Relaxed crystal structures

NiTeSe5 (Immm), relaxed in r2SCAN+rVV10:
{"group": "Immm", "cell": {"a": 5.319, "b": 7.354, "c": 7.918}, "sites": [["Ni", "2a", 0, 0, 0], ["Te", "2b", 0, 0.5, 0.5], ["Se", "2d", 0.5, 0, 0.5], ["Se", "8l", 0, 0.2325, 0.2209]]}

NiTeSe5 (P1), relaxed in r2SCAN+rVV10:
{"group": "P1", "cell": {"a": 4.986, "b": 3.826, "c": 27.685, "alpha": 102.38, "beta": 94.5, "gamma": 90.13}, "sites": [["Ni", "1a", 0, 0, 0], ["Ni", "1a", 0.5517, 0.649, 0.1057], ["Ni", "1a", 0.4486, 0.3214, 0.8944], ["Se", "1a", 0.7108, 0.5393, 0.0247], ["Se", "1a", 0.2893, 0.463, 0.9753], ["Se", "1a", 0.2231, 0.1217, 0.0874], ["Se", "1a", 0.8374, 0.2, 0.1366], ["Se", "1a", 0.7771, 0.8503, 0.9125], ["Se", "1a", 0.1636, 0.7762, 0.8635], ["Se", "1a", 0.3587, 0.3484, 0.2225], ["Te", "1a", 0.0158, -0.0979, 0.2617], ["Se", "1a", 0.673, 0.4583, 0.2947], ["Se", "1a", 0.3518, 0.0952, 0.3859], ["Te", "1a", 0.004, 0.6249, 0.4209], ["Se", "1a", 0.6626, 0.2019, 0.4579], ["Se", "1a", 0.323, 0.7845, 0.5476], ["Se", "1a", -0.0054, 0.2093, 0.5813], ["Se", "1a", 0.6637, 0.8835, 0.6141], ["Se", "1a", 0.3365, 0.56, 0.7046], ["Te", "1a", -0.0034, 1.0943, 0.7383], ["Se", "1a", 0.6517, 0.6726, 0.7764]]}

NiTeSe5 (P1), relaxed in r2SCAN+rVV10:
{"group": "P1", "cell": {"a": 4.752, "b": 3.78, "c": 9.051, "alpha": 98.81, "beta": 99.04, "gamma": 89.93}, "sites": [["Ni", "1a", 0, 0, 0], ["Se", "1a", 0.7182, 0.5387, 0.0872], ["Se", "1a", 0.2749, 0.458, 0.9118], ["Te", "1a", 0.3349, 0.11, 0.2565], ["Se", "1a", 0.1238, 0.7169, 0.4261], ["Se", "1a", 0.6871, 0.9048, 0.7639], ["Se", "1a", 0.8595, 0.2371, 0.6]]}

NiTeSe5 (P1), relaxed in r2SCAN+rVV10:
{"group": "P1", "cell": {"a": 5.025, "b": 3.864, "c": 78.671, "alpha": 91.54, "beta": 89.87, "gamma": 90.03}, "sites": [["Ni", "1a", 0.5, 0.5, 0], ["Ni", "1a", -0.0014, 0.0428, 0.0375], ["Ni", "1a", 0.4967, 0.541, 0.0751], ["Ni", "1a", -0.0013, 0.0853, 0.1128], ["Ni", "1a", 0.4998, 0.5913, 0.1487], ["Ni", "1a", 0.0013, 1.0016, 0.9625], ["Ni", "1a", 0.5033, 0.4586, 0.9249], ["Ni", "1a", 0.0012, 0.9615, 0.8872], ["Ni", "1a", 0.5003, 0.4283, 0.8513], ["Se", "1a", 0.8038, 0.0076, 0.0088], ["Se", "1a", 0.3031, 0.5353, 0.0288], ["Se", "1a", 0.6942, 0.5446, 0.0463], ["Se", "1a", 0.1934, 0.0389, 0.0663], ["Se", "1a", 0.8021, 0.0492, 0.0839], ["Se", "1a", 0.3006, 0.5784, 0.1039], ["Se", "1a", 0.6954, 0.5904, 0.1211], ["Se", "1a", 0.1798, 0.0885, 0.1426], ["Se", "1a", 0.7708, 0.1003, 0.1592], ["Se", "1a", 0.1962, 0.9979, 0.9912], ["Se", "1a", 0.6969, 0.5036, 0.9712], ["Se", "1a", 0.3058, 0.4938, 0.9537], ["Se", "1a", 0.8066, 0.9661, 0.9337], ["Se", "1a", 0.1979, 0.957, 0.9161], ["Se", "1a", 0.6995, 0.4643, 0.8961], ["Se", "1a", 0.3045, 0.4577, 0.8789], ["Se", "1a", 0.8204, 0.9319, 0.8573], ["Se", "1a", 0.2302, 0.9263, 0.8409], ["Te", "1a", 0.8996, 0.6372, 0.2019], ["Se", "1a", 0.2583, 0.1495, 0.1887], ["Se", "1a", 0.5451, 0.1611, 0.2131], ["Te", "1a", 0.8255, 0.1359, 0.2558], ["Se", "1a", 0.1869, 0.6725, 0.2439], ["Se", "1a", 0.47, 0.6823, 0.2683], ["Se", "1a", 0.7583, 0.5334, 0.3097], ["Se", "1a", 0.1016, 0.1583, 0.2984], ["Se", "1a", 0.4148, 0.1695, 0.3209], ["Te", "1a", 0.6904, 0.1819, 0.3634], ["Se", "1a", 0.0472, 0.7202, 0.3509], ["Se", "1a", 0.3297, 0.7358, 0.3752], ["Te", "1a", 0.6107, 0.72, 0.4185], ["Se", "1a", 0.9699, 0.2542, 0.4063], ["Se", "1a", 0.2515, 0.2671, 0.4307], ["Te", "1a", 0.531, 0.2406, 0.4736], ["Se", "1a", 0.8918, 0.7819, 0.4618], ["Se", "1a", 0.1742, 0.7921, 0.4861], ["Se", "1a", 0.4631, 0.648, 0.5273], ["Se", "1a", 0.8064, 0.2724, 0.5161], ["Se", "1a", 0.1196, 0.2843, 0.5386], ["Te", "1a", 0.3953, 0.297, 0.5811], ["Se", "1a", 0.7521, 0.8353, 0.5686], ["Se", "1a", 0.0345, 0.8509, 0.5929], ["Te", "1a", 0.3156, 0.8351, 0.6362], ["Se", "1a", 0.6747, 0.3691, 0.624], ["Se", "1a", 0.9563, 0.382, 0.6484], ["Te", "1a", 0.236, 0.3558, 0.6912], ["Se", "1a", 0.5968, 0.8968, 0.6795], ["Se", "1a", 0.8793, 0.9071, 0.7038], ["Se", "1a", 0.1682, 0.7622, 0.7452], ["Se", "1a", 0.5104, 0.3869, 0.7337], ["Se", "1a", 0.824, 0.3971, 0.7563], ["Te", "1a", 0.1097, 0.4215, 0.7982], ["Se", "1a", 0.4618, 0.9459, 0.7867], ["Se", "1a", 0.7495, 0.962, 0.811]]}

NiTeSe5 (P1), relaxed in r2SCAN+rVV10:
{"group": "P1", "cell": {"a": 5.003, "b": 7.255, "c": 48.275, "alpha": 90.46, "beta": 89.72, "gamma": 91.45}, "sites": [["Ni", "1a", 0.5, 0.25, 0], ["Ni", "1a", 0.5006, 0.7487, 0.0002], ["Ni", "1a", 0.0015, 0.0027, 0.0627], ["Ni", "1a", 0.0013, 0.5027, 0.0632], ["Ni", "1a", -0.0015, -0.0052, 0.9373], ["Ni", "1a", -0.0032, 0.497, 0.937], ["Ni", "1a", 0.4943, 0.2567, 0.1234], ["Ni", "1a", 0.5019, 0.7548, 0.1217], ["Ni", "1a", 0.5025, 0.243, 0.8767], ["Ni", "1a", 0.5088, 0.7408, 0.8787], ["Se", "1a", 0.8075, 0.0026, 0.0151], ["Se", "1a", 0.8081, 0.5013, 0.0153], ["Se", "1a", 0.3062, 0.2543, 0.0479], ["Se", "1a", 0.3056, 0.7524, 0.0474], ["Se", "1a", 0.6925, 0.2526, 0.0778], ["Se", "1a", 0.6937, 0.7523, 0.077], ["Se", "1a", 0.1823, -0.0003, 0.1111], ["Se", "1a", 0.1767, 0.507, 0.1128], ["Se", "1a", 0.7759, 0.0053, 0.1406], ["Se", "1a", 0.7656, 0.514, 0.1411], ["Se", "1a", 0.1934, -0.0024, 0.985], ["Se", "1a", 0.1925, 0.4961, 0.9849], ["Se", "1a", 0.6923, 0.246, 0.952], ["Se", "1a", 0.6949, 0.7446, 0.9531], ["Se", "1a", 0.3048, 0.2472, 0.9222], ["Se", "1a", 0.3066, 0.7463, 0.9235], ["Se", "1a", 0.8198, -0.0136, 0.8888], ["Se", "1a", 0.8166, 0.4998, 0.8872], ["Se", "1a", 0.2412, -0.0208, 0.8596], ["Se", "1a", 0.2453, 0.5027, 0.859], ["Te", "1a", 0.3002, 0.1896, 0.1791], ["Se", "1a", 0.6385, 0.3275, 0.2138], ["Se", "1a", 0.9483, 0.0866, 0.2166], ["Te", "1a", 0.2917, 0.7113, 0.2226], ["Se", "1a", 0.6313, 0.8247, 0.2589], ["Se", "1a", 0.953, 0.5883, 0.2586], ["Se", "1a", 0.2978, 0.2108, 0.2752], ["Se", "1a", 0.6302, 0.3291, 0.3067], ["Se", "1a", 0.9627, 0.0908, 0.3062], ["Te", "1a", 0.2938, 0.7092, 0.3204], ["Se", "1a", 0.6336, 0.8359, 0.3556], ["Se", "1a", 0.9518, 0.5898, 0.356], ["Te", "1a", 0.2909, 0.2132, 0.3679], ["Se", "1a", 0.6315, 0.3363, 0.4036], ["Se", "1a", 0.9469, 0.0944, 0.4037], ["Se", "1a", 0.2898, 0.7169, 0.4196], ["Se", "1a", 0.6208, 0.8354, 0.451], ["Se", "1a", 0.9556, 0.6, 0.4508], ["Te", "1a", 0.2878, 0.2184, 0.4642], ["Se", "1a", 0.6289, 0.346, 0.4993], ["Se", "1a", 0.9436, 0.095, 0.4994], ["Te", "1a", 0.2842, 0.7205, 0.5142], ["Se", "1a", 0.6226, 0.8456, 0.5497], ["Se", "1a", 0.9431, 0.6013, 0.5499], ["Te", "1a", 0.2828, 0.2241, 0.5606], ["Se", "1a", 0.6228, 0.3445, 0.5966], ["Se", "1a", 0.9398, 0.1042, 0.5964], ["Se", "1a", 0.2844, 0.7275, 0.6135], ["Se", "1a", 0.6158, 0.8473, 0.6447], ["Se", "1a", 0.9493, 0.6078, 0.6443], ["Te", "1a", 0.2791, 0.2259, 0.6581], ["Se", "1a", 0.6174, 0.3561, 0.693], ["Se", "1a", 0.9394, 0.108, 0.694], ["Te", "1a", 0.2735, 0.7294, 0.706], ["Se", "1a", 0.6149, 0.8505, 0.7415], ["Se", "1a", 0.9298, 0.6092, 0.7415], ["Se", "1a", 0.2858, 0.251, 0.7592], ["Se", "1a", 0.5525, 0.4227, 0.7928], ["Te", "1a", 0.7579, 0.1807, 0.822], ["Se", "1a", 1.0854, 0.0223, 0.7847]]}

NiTeSe5 (P1), relaxed in r2SCAN+rVV10:
{"group": "P1", "cell": {"a": 4.972, "b": 3.783, "c": 27.677, "alpha": 101.75, "beta": 93.97, "gamma": 89.98}, "sites": [["Ni", "1a", 0, 0, 0], ["Ni", "1a", 0.519, 0.6694, 0.1123], ["Ni", "1a", 0.4563, 0.3459, 0.895], ["Te", "1a", 0.7136, 0.5454, 0.0303], ["Se", "1a", 0.2655, 0.4603, 0.9731], ["Se", "1a", 0.2265, 0.1393, 0.093], ["Te", "1a", 0.7871, 0.2294, 0.1528], ["Se", "1a", 0.7545, 0.8711, 0.913], ["Te", "1a", 0.1884, 0.7849, 0.8541], ["Se", "1a", 0.3215, 0.432, 0.244], ["Se", "1a", -0.0105, 0.8683, 0.2785], ["Se", "1a", 0.6619, 0.5304, 0.3104], ["Se", "1a", 0.3218, 0.1526, 0.3948], ["Se", "1a", -0.0101, 0.5829, 0.4277], ["Se", "1a", 0.6596, 0.2529, 0.4612], ["Se", "1a", 0.3179, 0.8806, 0.5455], ["Se", "1a", -0.0127, 0.3104, 0.5788], ["Se", "1a", 0.6556, 0.979, 0.6118], ["Se", "1a", 0.3154, 0.6122, 0.6963], ["Se", "1a", 0.9875, 1.0458, 0.7281], ["Se", "1a", 0.6562, 0.7122, 0.7626]]}

NiTeSe5 (P21), relaxed in r2SCAN+rVV10:
{"group": "P2_1", "cell": {"a": 5.945, "b": 6.015, "c": 48.566, "beta": 91.86}, "sites": [["Ni", "2a", 0.2154, 0, 0.3767], ["Ni", "2a", 0.2365, 0.5087, 0.4378], ["Ni", "2a", 0.2499, 0.0097, 0.5], ["Ni", "2a", 0.265, 0.5113, 0.5621], ["Ni", "2a", 0.2793, 0.0234, 0.6233], ["Te", "2a", 0.0205, 0.4645, 0.8461], ["Te", "2a", 0.0825, 0.5253, 0.0161], ["Te", "2a", 0.3553, 0.0994, 0.2957], ["Te", "2a", 0.4651, 0.1293, 0.122], ["Te", "2a", 0.4796, 0.1539, 0.7412], ["Se", "2a", 0.0083, 0.1279, 0.879], ["Se", "2a", 0.0375, 0.1333, 0.2568], ["Se", "2a", 0.039, 0.8161, 0.2281], ["Se", "2a", 0.0581, 0.0774, 0.3307], ["Se", "2a", 0.0944, 0.6237, 0.3618], ["Se", "2a", 0.1231, 0.1244, 0.4524], ["Se", "2a", 0.1313, 0.6243, 0.4856], ["Se", "2a", 0.1364, 0.8505, 0.0506], ["Se", "2a", 0.1541, 0.1249, 0.5762], ["Se", "2a", 0.1691, 0.6289, 0.6097], ["Se", "2a", 0.1698, 0.0644, 0.7047], ["Se", "2a", 0.2064, 0.6624, 0.9118], ["Se", "2a", 0.2257, 0.887, 0.8089], ["Se", "2a", 0.2847, 0.8837, 0.1915], ["Se", "2a", 0.2943, 0.6825, 0.0904], ["Se", "2a", 0.333, 0.3925, 0.3901], ["Se", "2a", 0.3455, 0.8948, 0.4238], ["Se", "2a", 0.3608, 0.8418, 0.9511], ["Se", "2a", 0.3685, 0.3951, 0.5143], ["Se", "2a", 0.377, 0.8952, 0.5475], ["Se", "2a", 0.4071, 0.3958, 0.638], ["Se", "2a", 0.4208, 0.5519, 0.9839], ["Se", "2a", 0.4221, 0.9578, 0.6704], ["Se", "2a", 0.4724, 0.9747, 0.8464], ["Se", "2a", 0.4849, 0.8134, 0.7739]]}

NiTeSe5 (P-1), relaxed in r2SCAN+rVV10:
{"group": "P-1", "cell": {"a": 8.419, "b": 8.372, "c": 11.058, "alpha": 91.51, "beta": 97.63, "gamma": 118.67}, "sites": [["Ni", "1a", 0, 0, 0], ["Ni", "1d", 0.5, 0, 0], ["Ni", "1c", 0, 0.5, 0], ["Ni", "1e", 0.5, 0.5, 0], ["Se", "2i", 0.283, 0.238, 0.1276], ["Se", "2i", 0.8042, 0.0473, 0.1206], ["Se", "2i", -0.0012, 0.7598, 0.1138], ["Se", "2i", 0.3487, 0.6728, 0.0543], ["Se", "2i", 0.458, 0.1005, 0.1939], ["Se", "2i", 0.9616, 0.3605, 0.1799], ["Se", "2i", 0.7166, 0.6148, 0.1823], ["Se", "2i", 0.461, 0.7203, 0.2764], ["Te", "2i", 0.8057, 0.4103, 0.4495], ["Te", "2i", 0.2545, 0.3246, 0.3948], ["Se", "2i", 0.8368, 0.9241, 0.4623], ["Se", "2i", 0.2882, 0.8165, 0.3827]]}

RuTeSe5 (P-1), no spin, relaxed in r2SCAN+rVV10:
{"group": "P-1", "cell": {"a": 8.533, "b": 8.541, "c": 10.817, "alpha": 89.31, "beta": 102.41, "gamma": 120.16}, "sites": [["Ru", "1a", 0, 0, 0], ["Ru", "1d", 0.5, 0, 0], ["Ru", "1c", 0, 0.5, 0], ["Ru", "1e", 0.5, 0.5, 0], ["Se", "2i", 0.3031, 0.2507, 0.12], ["Se", "2i", 0.8099, 0.039, 0.1301], ["Se", "2i", 0.027, 0.7673, 0.1225], ["Se", "2i", 0.3508, 0.6739, 0.0538], ["Se", "2i", 0.475, 0.1015, 0.1971], ["Se", "2i", 0.9677, 0.3606, 0.1965], ["Se", "2i", 0.7452, 0.642, 0.1959], ["Se", "2i", 0.4836, 0.7355, 0.3001], ["Te", "2i", 0.7584, 0.4488, 0.4196], ["Te", "2i", 0.2759, 0.3552, 0.3728], ["Se", "2i", 0.8748, 0.9711, 0.5456], ["Se", "2i", 0.2867, 0.7759, 0.3983]]}

NiTeSe5 (P1), relaxed in r2SCAN+rVV10:
{"group": "P1", "cell": {"a": 10.433, "b": 10.389, "c": 17.503, "alpha": 91, "beta": 90.67, "gamma": 120.14}, "sites": [["Ni", "1a", 0, 0, 0], ["Ni", "1a", 0.3308, -0.0026, -0.0004], ["Ni", "1a", 0.6654, 0.0016, -0.0007], ["Ni", "1a", -0.0026, 0.3313, 0.0033], ["Ni", "1a", 0.3334, 0.3339, 0.0013], ["Ni", "1a", 0.6642, 0.3329, 0.0035], ["Ni", "1a", -0.0015, 0.665, 0.0028], ["Ni", "1a", 0.3317, 0.6633, 0.0048], ["Ni", "1a", 0.6682, 0.6692, 0.0028], ["Se", "1a", 0.115, 0.2248, 0.0727], ["Se", "1a", 0.4419, 0.2212, 0.0721], ["Se", "1a", 0.7774, 0.2238, 0.0752], ["Se", "1a", 0.1111, 0.5566, 0.0763], ["Se", "1a", 0.4507, 0.5594, 0.0759], ["Se", "1a", 0.7808, 0.561, 0.0755], ["Se", "1a", 0.1131, 0.8923, 0.0732], ["Se", "1a", 0.4486, 0.8939, 0.0722], ["Se", "1a", 0.7823, 0.8993, 0.0725], ["Se", "1a", 0.2184, 0.1075, 0.9278], ["Se", "1a", 0.5502, 0.1095, 0.9277], ["Se", "1a", 0.8857, 0.1078, 0.9282], ["Se", "1a", 0.2156, 0.4391, 0.9309], ["Se", "1a", 0.5548, 0.4449, 0.9312], ["Se", "1a", 0.8819, 0.438, 0.9323], ["Se", "1a", 0.2174, 0.7666, 0.9315], ["Se", "1a", 0.5481, 0.7714, 0.9313], ["Se", "1a", 0.8863, 0.773, 0.9287], ["Se", "1a", 0.3916, 0.2742, 0.3378], ["Se", "1a", 0.8827, 0.2762, 0.3451], ["Se", "1a", 1.0326, 0.2724, 0.243], ["Se", "1a", 0.569, 0.2948, 0.2438], ["Te", "1a", 0.3033, 0.4517, 0.2873], ["Se", "1a", 0.8095, 0.4452, 0.2995], ["Se", "1a", 0.6327, 0.7658, 0.3434], ["Se", "1a", 0.1419, 0.7762, 0.3436], ["Se", "1a", 0.2956, 0.7806, 0.2407], ["Se", "1a", 0.7898, 0.7554, 0.2476], ["Te", "1a", 0.5632, 0.9541, 0.289], ["Te", "1a", 1.0537, 0.9504, 0.2919], ["Se", "1a", 0.5203, 0.5319, 0.5543], ["Se", "1a", 1.0157, 0.5306, 0.5532], ["Se", "1a", 0.1746, 0.5276, 0.4542], ["Se", "1a", 0.6741, 0.5242, 0.4542], ["Te", "1a", 0.4382, 0.7146, 0.506], ["Te", "1a", 0.939, 0.7138, 0.5011], ["Se", "1a", 0.7647, 1.0397, 0.5516], ["Se", "1a", 0.2725, 1.0343, 0.5485], ["Se", "1a", 0.4352, 1.0325, 0.4518], ["Se", "1a", 0.922, 1.0303, 0.4518], ["Se", "1a", 0.6803, 0.1979, 0.5027], ["Te", "1a", 0.1907, 0.2171, 0.4995], ["Se", "1a", 0.3957, 0.2791, 0.7553], ["Se", "1a", 0.9132, 0.3082, 0.7635], ["Se", "1a", 1.0575, 0.2909, 0.6616], ["Se", "1a", 0.5592, 0.2848, 0.66], ["Te", "1a", 0.3213, 0.4697, 0.7146], ["Te", "1a", 0.8191, 0.4783, 0.7145], ["Se", "1a", 0.6666, 0.8029, 0.7637], ["Se", "1a", 0.15, 0.8249, 0.7622], ["Se", "1a", 0.3017, 0.7903, 0.67], ["Se", "1a", 0.814, 0.7958, 0.6587], ["Te", "1a", 0.5706, 0.9749, 0.7193], ["Se", "1a", 1.0595, 0.9692, 0.7034]]}

NiTeSe5 (P1), relaxed in r2SCAN+rVV10:
{"group": "P1", "cell": {"a": 10.414, "b": 10.396, "c": 17.745, "alpha": 91.91, "beta": 89.42, "gamma": 120.05}, "sites": [["Ni", "1a", 0, 0, 0.002], ["Ni", "1a", 0.3313, -0.0023, 0.0022], ["Ni", "1a", 0.6666, 0.0025, 0.001], ["Ni", "1a", -0.0015, 0.3329, 0.004], ["Ni", "1a", 0.3345, 0.3349, 0.0023], ["Ni", "1a", 0.6645, 0.3323, 0.005], ["Ni", "1a", -0.0011, 0.6663, 0.0049], ["Ni", "1a", 0.3319, 0.6639, 0.0087], ["Ni", "1a", 0.668, 0.6688, 0.0052], ["Se", "1a", 0.114, 0.2265, 0.0717], ["Se", "1a", 0.4395, 0.2226, 0.073], ["Se", "1a", 0.7773, 0.2251, 0.0757], ["Se", "1a", 0.1074, 0.5574, 0.0779], ["Se", "1a", 0.4484, 0.5592, 0.0783], ["Se", "1a", 0.7782, 0.5598, 0.0756], ["Se", "1a", 0.1111, 0.8943, 0.0752], ["Se", "1a", 0.4486, 0.8966, 0.0742], ["Se", "1a", 0.7799, 0.9002, 0.0742], ["Se", "1a", 0.2211, 0.1066, 0.9313], ["Se", "1a", 0.552, 0.1078, 0.9301], ["Se", "1a", 0.8893, 0.1079, 0.9302], ["Se", "1a", 0.2203, 0.4418, 0.9329], ["Se", "1a", 0.5583, 0.4442, 0.9333], ["Se", "1a", 0.8848, 0.4396, 0.9347], ["Se", "1a", 0.2214, 0.7663, 0.9349], ["Se", "1a", 0.5492, 0.7713, 0.936], ["Se", "1a", 0.8879, 0.7724, 0.9315], ["Se", "1a", 0.3935, 0.2597, 0.3458], ["Se", "1a", 0.8909, 0.2626, 0.3577], ["Te", "1a", 0.0489, 0.2483, 0.249], ["Te", "1a", 0.5783, 0.2691, 0.2451], ["Se", "1a", 0.3136, 0.4212, 0.2963], ["Se", "1a", 0.8304, 0.4376, 0.308], ["Se", "1a", 0.634, 0.7553, 0.3481], ["Se", "1a", 0.1453, 0.7671, 0.3526], ["Te", "1a", 0.3078, 0.7573, 0.2456], ["Te", "1a", 0.8096, 0.7469, 0.2496], ["Se", "1a", 0.5698, 0.9276, 0.2971], ["Se", "1a", 0.0678, 0.9304, 0.3037], ["Se", "1a", 0.5123, 0.5263, 0.5514], ["Se", "1a", 0.0114, 0.5301, 0.5506], ["Se", "1a", 0.1819, 0.5251, 0.4591], ["Se", "1a", 0.6791, 0.5203, 0.4577], ["Se", "1a", 0.4279, 0.6883, 0.5075], ["Se", "1a", 0.9271, 0.6881, 0.5024], ["Se", "1a", 0.7562, 0.0252, 0.5541], ["Se", "1a", 0.2675, 0.0197, 0.5498], ["Se", "1a", 0.4358, 0.0205, 0.4565], ["Se", "1a", 0.9157, 0.0119, 0.4591], ["Se", "1a", 0.6776, 0.1869, 0.5068], ["Te", "1a", 0.1841, 0.1999, 0.5022], ["Te", "1a", 0.3688, 0.2774, 0.7577], ["Te", "1a", 0.883, 0.2934, 0.7636], ["Se", "1a", 0.0468, 0.285, 0.6551], ["Se", "1a", 0.5489, 0.2781, 0.6588], ["Se", "1a", 0.2892, 0.4541, 0.7056], ["Se", "1a", 0.7883, 0.4561, 0.7104], ["Te", "1a", 0.6343, 0.7781, 0.7626], ["Te", "1a", 0.1249, 0.8031, 0.7654], ["Se", "1a", 0.2953, 0.7781, 0.668], ["Se", "1a", 0.7985, 0.781, 0.6523], ["Se", "1a", 0.5392, 0.9465, 0.7175], ["Se", "1a", 0.0388, 0.9629, 0.6996]]}

NiTeSe5 (P21/m), relaxed in r2SCAN+rVV10:
{"group": "P2_1/m", "cell": {"a": 8.796, "b": 3.697, "c": 31.247, "beta": 98.59}, "sites": [["Ni", "2e", -0.0112, 0.25, 0.2625], ["Ni", "2e", 0.8356, 0.25, 0.8129], ["Ni", "2e", 0.9247, 0.25, 0.54], ["Te", "2e", 0.1862, 0.25, 0.9403], ["Te", "2e", 0.2952, 0.25, 0.6649], ["Te", "2e", 0.4388, 0.25, 0.1099], ["Se", "2e", -0.0089, 0.25, 0.4118], ["Se", "2e", 0.0723, 0.25, 0.787], ["Se", "2e", 0.1515, 0.25, 0.5087], ["Se", "2e", 0.0929, 0.25, 0.138], ["Se", "2e", 0.2281, 0.25, 0.237], ["Se", "2e", 0.3409, 0.25, 0.3869], ["Se", "2e", 0.5444, 0.25, 0.9597], ["Se", "2e", 0.5706, 0.25, 0.8259], ["Se", "2e", 0.6654, 0.25, 0.5562], ["Se", "2e", 0.6641, 0.25, 0.6787], ["Se", "2e", 0.7188, 0.25, 0.2724], ["Se", "2e", 0.7175, 0.25, 0.407], ["Se", "2e", 0.8142, 0.25, 0.9927], ["Se", "2e", 0.8131, 0.25, 0.1281], ["Se", "2e", 0.9412, 0.25, 0.688]]}
